Relaxed structures from a DFT study of these cases:
- tricarbonyl(2,3-dimethylbutadiene)ruthenium adsorbed on a full inhibitor layer of butanal (bound by butanal → C4H7O* + ½ H2; 5.6 per nm²) on bare TiN(100)
- the reaction Ru(dmbd)(CO)3 → Ru(dmbd)(CO)2* + CO* (Ru(dmbd)(CO)3 = tricarbonyl(2,3-dimethylbutadiene)ruthenium) at a full inhibitor layer of butanal (bound by butanal → C4H7O* + ½ H2; 5.6 per nm²) on bare TiN(100)
- the reaction [C4H7O]* + Ru(dmbd)(CO)3 → [C4H7O]Ru(dmbd)(CO)2* + CO (Ru(dmbd)(CO)3 = tricarbonyl(2,3-dimethylbutadiene)ruthenium) at a full inhibitor layer of butanal (bound by butanal → C4H7O* + ½ H2; 5.6 per nm²) on bare TiN(100)
- the reaction Ru(dmbd)(CO)3 → Ru(CO)3* + dmbd* (Ru(dmbd)(CO)3 = tricarbonyl(2,3-dimethylbutadiene)ruthenium) at a full inhibitor layer of butanal (bound by butanal → C4H7O* + ½ H2; 5.6 per nm²) on bare TiN(100)
- tricarbonyl(2,3-dimethylbutadiene)ruthenium adsorbed on a full inhibitor layer of butanal (bound by butanal → C4H7O* + ½ H2; 5.6 per nm²), less one molecule per cell, on bare TiN(100)
- the reaction Ru(dmbd)(CO)3 → Ru(dmbd)(CO)2* + CO* (Ru(dmbd)(CO)3 = tricarbonyl(2,3-dimethylbutadiene)ruthenium) at a full inhibitor layer of butanal (bound by butanal → C4H7O* + ½ H2; 5.6 per nm²), less one molecule per cell, on bare TiN(100)
- the reaction [C4H7O]* + Ru(dmbd)(CO)3 → [C4H7O]Ru(dmbd)(CO)2* + CO (Ru(dmbd)(CO)3 = tricarbonyl(2,3-dimethylbutadiene)ruthenium) at a full inhibitor layer of butanal (bound by butanal → C4H7O* + ½ H2; 5.6 per nm²), less one molecule per cell, on bare TiN(100)
- the reaction Ru(dmbd)(CO)3 → Ru(CO)3* + dmbd* (Ru(dmbd)(CO)3 = tricarbonyl(2,3-dimethylbutadiene)ruthenium) at a full inhibitor layer of butanal (bound by butanal → C4H7O* + ½ H2; 5.6 per nm²), less one molecule per cell, on bare TiN(100)

They can include metastable forms and reference structures, such as a clean host or a free molecule. Learned potentials proposed many of the starting structures, and made any amorphous part.

A slab (C49H80N80O13RuTi80), relaxed in r2SCAN+rVV10 with the first 80 atoms held:
303
Lattice="13.3585 0 0 0 13.3585 0 0 0 32.5" pbc="T T F"
N 0 0 6
N 6.679 0 6
Ti 4.676 0.668 6
Ti 11.355 0.668 6
N 2.672 1.336 6
N 9.351 1.336 6
Ti 0.668 2.004 6
Ti 7.347 2.004 6
N 5.343 2.672 6
N 12.023 2.672 6
Ti 3.34 3.34 6
Ti 10.019 3.34 6
N 1.336 4.008 6
N 8.015 4.008 6
Ti 6.011 4.676 6
Ti 12.691 4.676 6
N 4.008 5.343 6
N 10.687 5.343 6
Ti 2.004 6.011 6
Ti 8.683 6.011 6
N 0 6.679 6
N 6.679 6.679 6
Ti 4.676 7.347 6
Ti 11.355 7.347 6
N 2.672 8.015 6
N 9.351 8.015 6
Ti 0.668 8.683 6
Ti 7.347 8.683 6
N 5.343 9.351 6
N 12.023 9.351 6
Ti 3.34 10.019 6
Ti 10.019 10.019 6
N 1.336 10.687 6
N 8.015 10.687 6
Ti 6.011 11.355 6
Ti 12.691 11.355 6
N 4.008 12.023 6
N 10.687 12.023 6
Ti 2.004 12.691 6
Ti 8.683 12.691 6
Ti 0 0 8.112
Ti 6.679 0 8.112
N 4.676 0.668 8.112
N 11.355 0.668 8.112
Ti 2.672 1.336 8.112
Ti 9.351 1.336 8.112
N 0.668 2.004 8.112
N 7.347 2.004 8.112
Ti 5.343 2.672 8.112
Ti 12.023 2.672 8.112
N 3.34 3.34 8.112
N 10.019 3.34 8.112
Ti 1.336 4.008 8.112
Ti 8.015 4.008 8.112
N 6.011 4.676 8.112
N 12.691 4.676 8.112
Ti 4.008 5.343 8.112
Ti 10.687 5.343 8.112
N 2.004 6.011 8.112
N 8.683 6.011 8.112
Ti 0 6.679 8.112
Ti 6.679 6.679 8.112
N 4.676 7.347 8.112
N 11.355 7.347 8.112
Ti 2.672 8.015 8.112
Ti 9.351 8.015 8.112
N 0.668 8.683 8.112
N 7.347 8.683 8.112
Ti 5.343 9.351 8.112
Ti 12.023 9.351 8.112
N 3.34 10.019 8.112
N 10.019 10.019 8.112
Ti 1.336 10.687 8.112
Ti 8.015 10.687 8.112
N 6.011 11.355 8.112
N 12.691 11.355 8.112
Ti 4.008 12.023 8.112
Ti 10.687 12.023 8.112
N 2.004 12.691 8.112
N 8.683 12.691 8.112
Ti 4.666 0.636 10.219
Ti 11.364 0.663 10.221
N 2.675 1.341 10.222
N 9.353 1.333 10.244
Ti 0.663 1.982 10.21
Ti 7.353 2.024 10.219
N 5.345 2.664 10.237
N 12.023 2.682 10.232
Ti 3.366 3.371 10.211
Ti 10.007 3.356 10.217
N 1.329 4.005 10.239
Ti 6.011 4.678 10.24
Ti 12.674 4.721 10.215
Ti 2.006 6.01 10.219
Ti 8.705 6.016 10.241
N 6.691 6.682 10.239
Ti 4.686 7.341 10.222
Ti 11.348 7.349 10.244
N 2.666 8.027 10.24
Ti 0.623 8.672 10.223
Ti 7.348 8.704 10.238
Ti 3.373 10.042 10.221
Ti 10.02 9.984 10.236
N 1.338 10.675 10.245
Ti 6.006 11.32 10.225
Ti 12.689 11.36 10.23
N 10.681 12.013 10.238
Ti 1.992 12.685 10.218
Ti 8.676 12.669 10.223
N 6.678 13.352 10.234
N 8.013 4.017 10.268
N 10.686 5.349 10.273
N 4.01 5.351 10.262
N 13.356 6.685 10.269
N 9.347 8.01 10.278
N 5.344 9.342 10.273
N 12.016 9.352 10.274
N 8.019 10.684 10.268
N 4.008 12.02 10.263
N -0.001 13.356 10.261
Ti 6.676 0.006 12.206
Ti 2.668 1.321 12.196
Ti 12.032 2.654 12.207
Ti 1.343 4.016 12.229
Ti 2.677 8.012 12.21
Ti 1.334 10.716 12.247
Ti 10.692 12.047 12.222
N 4.676 0.673 12.308
Ti 9.341 1.337 12.296
N 0.676 2.018 12.327
N 7.336 1.981 12.297
Ti 5.342 2.678 12.282
N 3.337 3.329 12.281
N 10.045 3.333 12.271
N 12.706 4.659 12.319
N 2.002 6.014 12.299
N 8.68 5.992 12.316
Ti 6.651 6.669 12.264
N 4.654 7.339 12.296
N 11.356 7.347 12.304
N 0.678 8.701 12.321
N 7.344 8.685 12.296
N 3.324 10.02 12.331
N 10.015 10.031 12.308
N 6.013 11.358 12.306
N 12.684 11.364 12.302
N 2.007 12.697 12.296
N 8.682 12.704 12.323
N 11.354 0.674 12.357
Ti 8.036 3.986 12.401
N 6.012 4.67 12.35
Ti 13.355 0.014 12.521
Ti 3.986 5.338 12.52
Ti 10.71 5.333 12.541
Ti 0.009 6.686 12.52
Ti 8.019 10.692 12.54
Ti 4.01 12.022 12.521
Ti 9.329 8 12.579
Ti 5.332 9.345 12.574
Ti 12.014 9.348 12.556
H 2.334 3.099 14.305
O 8.293 3.604 14.398
O 10.834 5.223 14.389
O 3.799 5.287 14.383
O 0.133 6.752 14.361
O 9.308 7.926 14.386
O 5.263 9.256 14.385
O 11.927 9.478 14.387
O 8.004 10.805 14.383
O 4.049 12.209 14.377
O 0.166 13.312 14.362
O 5.26 2.668 14.546
O 6.549 6.797 14.46
H 0.647 10.728 14.473
C 9.181 2.667 14.729
H 3.539 0.808 14.78
H 7.934 0.971 14.785
C 8.953 1.34 14.87
H 10.171 3.052 14.938
H 10.231 12.959 14.853
H 1.894 7.609 14.995
H 10.428 10.707 15.076
H 11.77 1.627 15.151
C 2.299 3.646 15.244
H 12.591 4.558 15.207
C 6.728 5.885 15.156
H 6.895 12.341 15.183
C 3.971 13.249 15.2
C 5.846 3.34 15.313
C 3.06 4.752 15.35
C 0.954 7.138 15.323
C 11.368 10.22 15.35
C 1.111 11.334 15.258
C 0.825 12.641 15.3
C 11.547 4.801 15.428
C 7.56 11.5 15.422
C 9.974 0.444 15.511
C 9.674 7.703 15.643
C 5.124 9.505 15.678
H 10.73 7.472 15.763
H 5.139 10.566 15.917
C 11.235 1.147 15.975
H 2.903 10.462 15.981
H 0.492 2.935 16.128
Ru 7.036 4.326 16.163
H 1.127 13.248 16.154
H 3.131 5.285 16.298
C 1.866 10.593 16.307
H 11.928 0.434 16.416
H 1.87 1.913 16.366
C 1.565 2.968 16.356
H 4.945 7.541 16.424
H 1.453 9.583 16.364
H 9.488 13.323 16.368
H 7.794 8.052 16.486
C 4.409 13.255 16.465
C 0.719 6.957 16.629
C 11.905 10.345 16.57
H 10.994 1.913 16.712
C 11.04 4.667 16.664
C 8.829 7.783 16.684
C 4.967 8.601 16.657
C 7.848 11.208 16.697
H 3.974 1.947 16.832
H 10.005 4.975 16.809
H 12.803 9.771 16.777
H 13.136 6.495 16.911
H 8.472 10.336 16.884
H 4.82 12.334 16.868
H 7.733 1.807 17.234
C 4.438 1.1 17.344
H 2.45 7.988 17.278
H 10.439 11.67 17.344
H 5.481 1.399 17.5
C 7.614 2.847 17.555
H 12.49 3.395 17.587
C 11.433 11.304 17.61
H 12.097 12.179 17.582
H 6.99 12.958 17.563
H 8.649 3.237 17.655
C 1.79 3.564 17.736
H 5.075 5.466 17.682
C 1.691 7.325 17.699
C 1.849 11.235 17.688
H 2.366 12.193 17.681
H 1.392 4.577 17.794
C 6.061 5.019 17.843
C 11.809 4.2 17.868
H 11.092 6.559 17.949
H 11.305 8.295 17.908
C 7.294 11.952 17.87
H 2.856 3.602 17.975
H 2.24 6.435 18.042
H 0.827 11.404 18.034
H 6.744 5.868 18.055
C 9.244 7.67 18.119
C 4.817 9.04 18.082
H 4.614 10.116 18.097
H 12.457 5.004 18.242
H 6.374 11.458 18.215
C 10.732 7.492 18.37
H 2.351 10.597 18.417
H 1.297 2.967 18.505
H 3.94 8.562 18.532
H 2.718 0.773 18.644
H 8.686 6.858 18.611
H 8.904 8.575 18.641
H 0.496 8.874 18.637
H 6.916 9.238 18.575
C 3.8 0.895 18.717
H 10.392 2.817 18.78
C 6.871 2.979 18.845
H 9.104 12.674 18.846
C 1.022 7.96 18.914
C 10.925 3.739 19.022
C 6.077 4.055 18.98
H 6.231 7.674 19.009
C 6.027 8.745 18.967
C 11.441 10.784 19.046
C 8.252 12.023 19.055
H 4.2 0 19.203
H 10.704 9.997 19.2
H 10.176 4.496 19.273
H 0.287 7.278 19.349
H 12.419 10.376 19.311
H 8.642 11.031 19.29
H 4.003 1.75 19.366
H 10.948 7.491 19.44
H 6.671 0.952 19.499
H 1.749 8.209 19.69
H 11.22 11.592 19.746
C 7.065 1.904 19.867
H 11.522 3.553 19.917
H 4.173 4.445 19.878
H 7.752 12.402 19.947
H 5.862 9.096 19.989
H 8.131 1.742 20.055
C 5.231 4.406 20.163
H 5.482 5.405 20.536
H 6.581 2.12 20.819
H 5.326 3.701 20.988
O 8.738 6.492 23.289
C 9.229 6.362 24.294

A slab (C48H80N80O12RuTi80), relaxed in r2SCAN+rVV10 with the first 80 atoms held:
301
Lattice="13.3585 0 0 0 13.3585 0 0 0 32.5" pbc="T T F"
N 0 0 6
N 6.679 0 6
Ti 4.676 0.668 6
Ti 11.355 0.668 6
N 2.672 1.336 6
N 9.351 1.336 6
Ti 0.668 2.004 6
Ti 7.347 2.004 6
N 5.343 2.672 6
N 12.023 2.672 6
Ti 3.34 3.34 6
Ti 10.019 3.34 6
N 1.336 4.008 6
N 8.015 4.008 6
Ti 6.011 4.676 6
Ti 12.691 4.676 6
N 4.008 5.343 6
N 10.687 5.343 6
Ti 2.004 6.011 6
Ti 8.683 6.011 6
N 0 6.679 6
N 6.679 6.679 6
Ti 4.676 7.347 6
Ti 11.355 7.347 6
N 2.672 8.015 6
N 9.351 8.015 6
Ti 0.668 8.683 6
Ti 7.347 8.683 6
N 5.343 9.351 6
N 12.023 9.351 6
Ti 3.34 10.019 6
Ti 10.019 10.019 6
N 1.336 10.687 6
N 8.015 10.687 6
Ti 6.011 11.355 6
Ti 12.691 11.355 6
N 4.008 12.023 6
N 10.687 12.023 6
Ti 2.004 12.691 6
Ti 8.683 12.691 6
Ti 0 0 8.112
Ti 6.679 0 8.112
N 4.676 0.668 8.112
N 11.355 0.668 8.112
Ti 2.672 1.336 8.112
Ti 9.351 1.336 8.112
N 0.668 2.004 8.112
N 7.347 2.004 8.112
Ti 5.343 2.672 8.112
Ti 12.023 2.672 8.112
N 3.34 3.34 8.112
N 10.019 3.34 8.112
Ti 1.336 4.008 8.112
Ti 8.015 4.008 8.112
N 6.011 4.676 8.112
N 12.691 4.676 8.112
Ti 4.008 5.343 8.112
Ti 10.687 5.343 8.112
N 2.004 6.011 8.112
N 8.683 6.011 8.112
Ti 0 6.679 8.112
Ti 6.679 6.679 8.112
N 4.676 7.347 8.112
N 11.355 7.347 8.112
Ti 2.672 8.015 8.112
Ti 9.351 8.015 8.112
N 0.668 8.683 8.112
N 7.347 8.683 8.112
Ti 5.343 9.351 8.112
Ti 12.023 9.351 8.112
N 3.34 10.019 8.112
N 10.019 10.019 8.112
Ti 1.336 10.687 8.112
Ti 8.015 10.687 8.112
N 6.011 11.355 8.112
N 12.691 11.355 8.112
Ti 4.008 12.023 8.112
Ti 10.687 12.023 8.112
N 2.004 12.691 8.112
N 8.683 12.691 8.112
Ti 4.666 0.636 10.219
Ti 11.363 0.663 10.221
N 2.675 1.341 10.222
N 9.353 1.332 10.244
Ti 0.663 1.983 10.21
Ti 7.353 2.024 10.219
N 5.346 2.665 10.237
N 12.023 2.682 10.232
Ti 3.366 3.371 10.211
Ti 10.006 3.356 10.217
N 1.329 4.005 10.239
Ti 6.011 4.678 10.24
Ti 12.674 4.721 10.214
Ti 2.006 6.01 10.219
Ti 8.705 6.017 10.241
N 6.691 6.682 10.239
Ti 4.687 7.341 10.222
Ti 11.348 7.349 10.244
N 2.666 8.027 10.24
Ti 0.623 8.672 10.223
Ti 7.348 8.704 10.238
Ti 3.372 10.043 10.221
Ti 10.02 9.984 10.236
N 1.338 10.675 10.245
Ti 6.006 11.32 10.225
Ti 12.689 11.36 10.231
N 10.681 12.013 10.238
Ti 1.992 12.685 10.218
Ti 8.676 12.669 10.223
N 6.679 13.352 10.235
N 8.012 4.017 10.268
N 10.686 5.349 10.273
N 4.01 5.351 10.262
N 13.356 6.685 10.268
N 9.347 8.01 10.279
N 5.345 9.342 10.273
N 12.016 9.352 10.274
N 8.019 10.684 10.268
N 4.009 12.02 10.263
N -0.001 13.356 10.261
Ti 6.676 0.005 12.206
Ti 2.668 1.321 12.196
Ti 12.032 2.654 12.207
Ti 1.343 4.016 12.228
Ti 2.677 8.012 12.21
Ti 1.334 10.716 12.25
Ti 10.692 12.047 12.222
N 4.676 0.673 12.308
Ti 9.341 1.337 12.296
N 0.675 2.018 12.327
N 7.336 1.981 12.297
Ti 5.342 2.678 12.282
N 3.337 3.329 12.282
N 10.044 3.332 12.272
N 12.706 4.659 12.318
N 2.002 6.014 12.299
N 8.681 5.992 12.316
Ti 6.652 6.669 12.264
N 4.654 7.338 12.296
N 11.356 7.347 12.304
N 0.678 8.7 12.321
N 7.345 8.685 12.296
N 3.324 10.02 12.331
N 10.014 10.03 12.308
N 6.013 11.358 12.306
N 12.684 11.364 12.302
N 2.007 12.698 12.295
N 8.682 12.704 12.324
N 11.353 0.674 12.358
Ti 8.036 3.986 12.401
N 6.012 4.67 12.35
Ti 13.355 0.014 12.519
Ti 3.986 5.338 12.52
Ti 10.709 5.333 12.54
Ti 0.008 6.685 12.52
Ti 8.019 10.691 12.541
Ti 4.011 12.022 12.519
Ti 9.33 7.999 12.582
Ti 5.332 9.345 12.572
Ti 12.014 9.348 12.554
H 2.337 3.101 14.305
O 8.289 3.605 14.4
O 10.835 5.224 14.387
O 3.8 5.289 14.384
O 0.13 6.748 14.362
O 9.314 7.924 14.388
O 5.264 9.257 14.383
O 11.927 9.476 14.386
O 8.004 10.803 14.384
O 4.053 12.209 14.375
O 0.171 13.313 14.361
O 5.261 2.671 14.545
O 6.552 6.8 14.459
H 0.629 10.725 14.463
C 9.177 2.668 14.731
H 3.547 0.809 14.778
H 7.93 0.972 14.795
C 8.949 1.342 14.875
H 10.169 3.052 14.934
H 10.225 12.96 14.851
H 1.893 7.602 14.996
H 11.768 1.626 15.136
H 10.431 10.71 15.074
C 2.306 3.644 15.246
H 12.587 4.532 15.194
C 6.73 5.887 15.154
C 1.11 11.326 15.242
H 6.897 12.341 15.182
C 3.978 13.249 15.198
C 5.843 3.344 15.315
C 0.954 7.13 15.323
C 11.371 10.221 15.348
C 0.834 12.635 15.29
C 3.066 4.75 15.352
C 11.549 4.793 15.423
C 7.562 11.501 15.422
C 9.973 0.445 15.511
C 9.683 7.704 15.646
C 5.127 9.508 15.675
H 10.74 7.473 15.764
H 5.136 10.568 15.913
C 11.239 1.147 15.965
H 2.902 10.441 15.951
H 0.504 2.92 16.128
H 1.151 13.237 16.142
Ru 7.035 4.331 16.165
H 3.142 5.28 16.302
H 1.449 9.568 16.339
C 1.867 10.576 16.284
H 11.934 0.434 16.402
H 1.888 1.908 16.368
C 1.577 2.961 16.358
H 4.955 7.543 16.425
H 9.493 13.325 16.371
H 7.804 8.055 16.487
C 4.417 13.254 16.463
C 0.723 6.944 16.63
C 11.91 10.347 16.567
H 11.004 1.915 16.702
C 11.051 4.671 16.663
C 8.839 7.787 16.688
C 4.973 8.605 16.656
C 7.852 11.213 16.698
H 3.987 1.947 16.83
H 10.022 4.994 16.814
H 12.807 9.77 16.773
H 13.142 6.479 16.913
H 8.476 10.342 16.888
H 4.827 12.333 16.865
C 4.446 1.098 17.343
H 7.775 1.828 17.267
H 2.456 7.973 17.272
H 10.452 11.679 17.341
H 5.488 1.394 17.505
C 7.608 2.867 17.572
H 12.511 3.397 17.561
C 11.444 11.308 17.607
H 12.112 12.18 17.577
H 6.99 12.966 17.555
H 8.624 3.31 17.666
C 1.795 3.559 17.738
H 5.097 5.51 17.69
C 1.697 7.312 17.696
C 1.861 11.213 17.668
H 2.386 12.167 17.664
H 1.396 4.571 17.793
C 6.074 5.043 17.847
C 11.821 4.189 17.858
H 11.321 8.284 17.916
C 7.302 11.965 17.869
H 2.861 3.599 17.981
H 6.777 5.88 18.047
H 2.246 6.423 18.041
H 11.089 6.551 17.986
H 0.841 11.388 18.018
C 9.251 7.684 18.125
C 4.822 9.047 18.078
H 4.619 10.124 18.089
H 6.389 11.468 18.225
H 12.461 4.991 18.251
C 10.735 7.495 18.388
H 2.36 10.567 18.391
H 1.3 2.962 18.506
H 3.945 8.572 18.531
H 2.717 0.768 18.629
H 8.683 6.882 18.622
H 8.917 8.597 18.636
H 0.509 8.866 18.636
H 6.919 9.25 18.569
C 3.799 0.892 18.711
H 10.395 2.79 18.73
H 9.115 12.704 18.827
C 6.857 2.998 18.854
C 1.033 7.951 18.913
C 10.942 3.695 19.001
C 6.077 4.085 18.988
H 6.238 7.687 19.011
C 6.032 8.757 18.964
C 11.453 10.789 19.043
C 8.268 12.051 19.046
H 10.712 10.006 19.196
H 4.196 13.356 19.2
H 10.205 4.452 19.286
H 12.428 10.375 19.305
H 8.665 11.064 19.288
H 3.994 1.747 19.362
H 0.297 7.272 19.351
H 6.66 0.965 19.488
H 10.942 7.511 19.46
H 1.764 8.198 19.686
H 11.236 11.598 19.743
C 7.035 1.918 19.874
H 11.545 3.468 19.882
H 4.197 4.59 19.885
H 7.772 12.436 19.938
H 5.866 9.114 19.984
H 8.097 1.765 20.091
C 5.245 4.457 20.175
H 5.571 5.418 20.589
H 6.523 2.122 20.814
H 5.281 3.719 20.976

A slab (C45H73N80O12RuTi80), relaxed in r2SCAN+rVV10 with the first 80 atoms held:
291
Lattice="13.3585 0 0 0 13.3585 0 0 0 30" pbc="T T F"
N 0 0 6
N 6.679 0 6
Ti 4.676 0.668 6
Ti 11.355 0.668 6
N 2.672 1.336 6
N 9.351 1.336 6
Ti 0.668 2.004 6
Ti 7.347 2.004 6
N 5.343 2.672 6
N 12.023 2.672 6
Ti 3.34 3.34 6
Ti 10.019 3.34 6
N 1.336 4.008 6
N 8.015 4.008 6
Ti 6.011 4.676 6
Ti 12.691 4.676 6
N 4.008 5.343 6
N 10.687 5.343 6
Ti 2.004 6.011 6
Ti 8.683 6.011 6
N 0 6.679 6
N 6.679 6.679 6
Ti 4.676 7.347 6
Ti 11.355 7.347 6
N 2.672 8.015 6
N 9.351 8.015 6
Ti 0.668 8.683 6
Ti 7.347 8.683 6
N 5.343 9.351 6
N 12.023 9.351 6
Ti 3.34 10.019 6
Ti 10.019 10.019 6
N 1.336 10.687 6
N 8.015 10.687 6
Ti 6.011 11.355 6
Ti 12.691 11.355 6
N 4.008 12.023 6
N 10.687 12.023 6
Ti 2.004 12.691 6
Ti 8.683 12.691 6
Ti 0 0 8.112
Ti 6.679 0 8.112
N 4.676 0.668 8.112
N 11.355 0.668 8.112
Ti 2.672 1.336 8.112
Ti 9.351 1.336 8.112
N 0.668 2.004 8.112
N 7.347 2.004 8.112
Ti 5.343 2.672 8.112
Ti 12.023 2.672 8.112
N 3.34 3.34 8.112
N 10.019 3.34 8.112
Ti 1.336 4.008 8.112
Ti 8.015 4.008 8.112
N 6.011 4.676 8.112
N 12.691 4.676 8.112
Ti 4.008 5.343 8.112
Ti 10.687 5.343 8.112
N 2.004 6.011 8.112
N 8.683 6.011 8.112
Ti 0 6.679 8.112
Ti 6.679 6.679 8.112
N 4.676 7.347 8.112
N 11.355 7.347 8.112
Ti 2.672 8.015 8.112
Ti 9.351 8.015 8.112
N 0.668 8.683 8.112
N 7.347 8.683 8.112
Ti 5.343 9.351 8.112
Ti 12.023 9.351 8.112
N 3.34 10.019 8.112
N 10.019 10.019 8.112
Ti 1.336 10.687 8.112
Ti 8.015 10.687 8.112
N 6.011 11.355 8.112
N 12.691 11.355 8.112
Ti 4.008 12.023 8.112
Ti 10.687 12.023 8.112
N 2.004 12.691 8.112
N 8.683 12.691 8.112
Ti 4.673 0.647 10.222
Ti 11.361 0.674 10.226
N 2.674 1.335 10.224
Ti 0.66 1.97 10.207
Ti 7.351 2.024 10.218
N 5.343 2.664 10.245
N 12.021 2.675 10.23
Ti 3.361 3.355 10.198
Ti 10.008 3.351 10.222
N 1.33 4.007 10.234
Ti 6.011 4.67 10.239
Ti 12.66 4.688 10.212
Ti 2.036 6.022 10.23
Ti 8.709 6.003 10.231
N 0.002 6.681 10.242
Ti 4.671 7.347 10.231
Ti 11.336 7.358 10.228
Ti 0.651 8.688 10.228
Ti 7.355 8.706 10.234
Ti 3.37 10.022 10.23
Ti 10.027 9.999 10.225
N 1.34 10.68 10.238
Ti 6.003 11.333 10.221
Ti 12.685 11.364 10.23
N 10.683 12.021 10.24
Ti 2.002 12.679 10.219
Ti 8.677 12.673 10.225
N 6.68 13.356 10.238
N 9.351 1.335 10.254
N 8.012 4.011 10.267
N 4.016 5.345 10.259
N 10.689 5.348 10.266
N 6.689 6.682 10.266
N 2.669 8.026 10.252
N 9.344 8.013 10.273
N 5.349 9.342 10.273
N 12.024 9.353 10.27
N 8.018 10.688 10.27
N 4.009 12.021 10.264
N -0.001 13.352 10.266
Ti 6.672 0.005 12.214
Ti 2.67 1.326 12.202
Ti 12.052 2.67 12.227
Ti 1.347 4.009 12.21
Ti 0.011 6.676 12.224
Ti 1.327 10.691 12.22
Ti 10.694 12.04 12.225
N 4.674 0.671 12.334
N 11.344 0.675 12.336
Ti 9.339 1.338 12.317
N 0.68 2.011 12.301
N 7.323 1.979 12.295
Ti 5.323 2.674 12.303
N 3.311 3.319 12.258
N 10.046 3.339 12.289
N 6.034 4.672 12.335
N 12.718 4.669 12.327
N 8.68 5.99 12.292
Ti 6.676 6.666 12.287
N 4.683 7.316 12.299
N 11.368 7.347 12.319
Ti 2.683 8.007 12.317
N 0.674 8.683 12.344
N 7.332 8.687 12.296
N 3.332 10.029 12.292
N 10.029 10.036 12.309
N 6.004 11.365 12.325
N 12.696 11.372 12.337
N 2.002 12.691 12.303
N 8.686 12.709 12.324
Ti 8.009 3.992 12.44
Ti 3.991 5.33 12.433
N 1.997 6.005 12.37
Ti 13.35 0.019 12.524
Ti 10.696 5.331 12.536
Ti 9.363 8.022 12.482
Ti 5.35 9.346 12.473
Ti 8.019 10.697 12.53
Ti 4.004 12.034 12.536
Ti 12.034 9.346 12.551
O 4.063 4.98 14.335
O 9.113 8.034 14.318
O 0.053 0.248 14.384
O 8.16 3.624 14.355
O 10.737 5.381 14.366
H 3.282 7.222 14.37
O 5.102 9.218 14.364
O 11.997 9.409 14.393
O 7.949 10.816 14.37
O 3.827 12.094 14.404
H 12.067 2.468 14.696
H 7.913 0.983 14.774
H 3.444 2.422 14.781
C 9.06 2.756 14.759
C 4.838 4.005 14.779
H 7.759 5.808 14.772
C 3.007 8.165 14.849
H 1.808 12.207 14.78
C 8.909 1.404 14.877
C 4.485 2.702 14.947
H 10.029 3.198 15.016
H 5.859 4.288 15.042
C 3.987 9.094 15.035
H 6.265 11.792 15.031
H 10.925 0.646 15.085
H 1.144 6.162 15.144
C 8.067 7.858 15.108
H 0.922 8.659 15.057
H 10.516 10.625 15.134
C 0.309 1.237 15.238
C 7.37 6.711 15.239
C 2.792 12.104 15.247
C 12.965 2.377 15.318
H 11.438 7.086 15.269
C 7.22 11.357 15.344
H 5.295 0.764 15.402
C 11.433 10.086 15.395
C 10.936 6.134 15.451
H 9.654 12.869 15.489
C 9.951 0.56 15.574
C 1.724 8.187 15.636
H 13.179 4.445 15.712
H 7.788 8.738 15.691
C 5.313 1.786 15.798
H 6.351 2.13 15.791
H 3.831 9.862 15.796
H 1.163 1.054 15.894
H 5.377 6.264 15.935
C 1.275 6.789 16.035
C 13.203 3.503 16.27
C 6.357 6.547 16.333
H 2.012 3.403 16.439
H 1.856 8.815 16.524
H 0.323 6.804 16.572
C 11.916 10.102 16.644
C 7.582 11.346 16.633
C 2.875 11.985 16.58
C 10.526 5.785 16.674
H 2.023 6.292 16.657
H 7.049 4.546 16.837
H 9.992 4.845 16.802
H 6.214 7.511 16.835
H 12.343 3.583 16.949
H 12.811 9.522 16.859
H 8.507 10.848 16.913
H 0.773 12.146 16.867
C 10.101 0.938 17.049
H 10.345 1.999 17.147
C 1.127 3.414 17.082
H 3.852 11.894 17.05
C 4.781 1.788 17.235
H 5.904 12.471 17.247
H 3.753 1.42 17.266
C 6.844 5.497 17.338
H 10.531 11.549 17.328
H 10.899 0.368 17.528
C 1.665 11.901 17.454
H 9.17 0.758 17.594
H 4.79 2.805 17.636
H 11.215 7.578 17.556
H 1.15 2.517 17.703
H 1.218 4.277 17.744
C 11.303 10.9 17.747
C 6.732 11.928 17.71
H 7.773 5.825 17.805
H 3.824 7.673 17.752
H 1.521 10.86 17.778
H 5.385 1.156 17.888
C 10.762 6.634 17.874
H 6.115 5.315 18.129
H 5.611 10.118 18.123
H 12.063 11.569 18.173
H 4.028 5.787 18.304
H 9.806 6.898 18.343
H 7.302 12.667 18.287
H 1.839 0.476 18.433
H 3.318 9.29 18.403
H 12.639 5.75 18.498
H 9.879 9.446 18.513
C 3.379 8.219 18.576
C 6.192 10.866 18.668
C 1.756 12.779 18.7
C 11.65 5.951 18.916
H 0.345 8.354 18.92
C 10.701 10.064 18.879
H 11.223 4.995 19.232
H 7.01 10.343 19.168
C 3.693 5.66 19.327
C 2.302 7.645 19.343
H 11.445 9.395 19.319
H 2.636 12.522 19.294
H 0.876 12.66 19.335
H 5.554 11.308 19.437
H 3.908 4.682 19.746
C 1.102 8.466 19.705
H 10.319 10.707 19.675
C 2.477 6.292 19.758
H 11.773 6.573 19.806
O 7.182 7.655 19.769
H 1.36 9.525 19.757
C 6.069 7.586 20.032
H 0.783 5.025 20.051
Ru 4.209 7.483 20.467
H 0.645 8.174 20.649
C 1.518 5.565 20.654
H 2.05 4.824 21.252
H 0.975 6.226 21.327
C 4.052 9.195 21.294
O 3.924 10.243 21.741
C 4.384 6.541 22.123
O 4.462 5.942 23.097
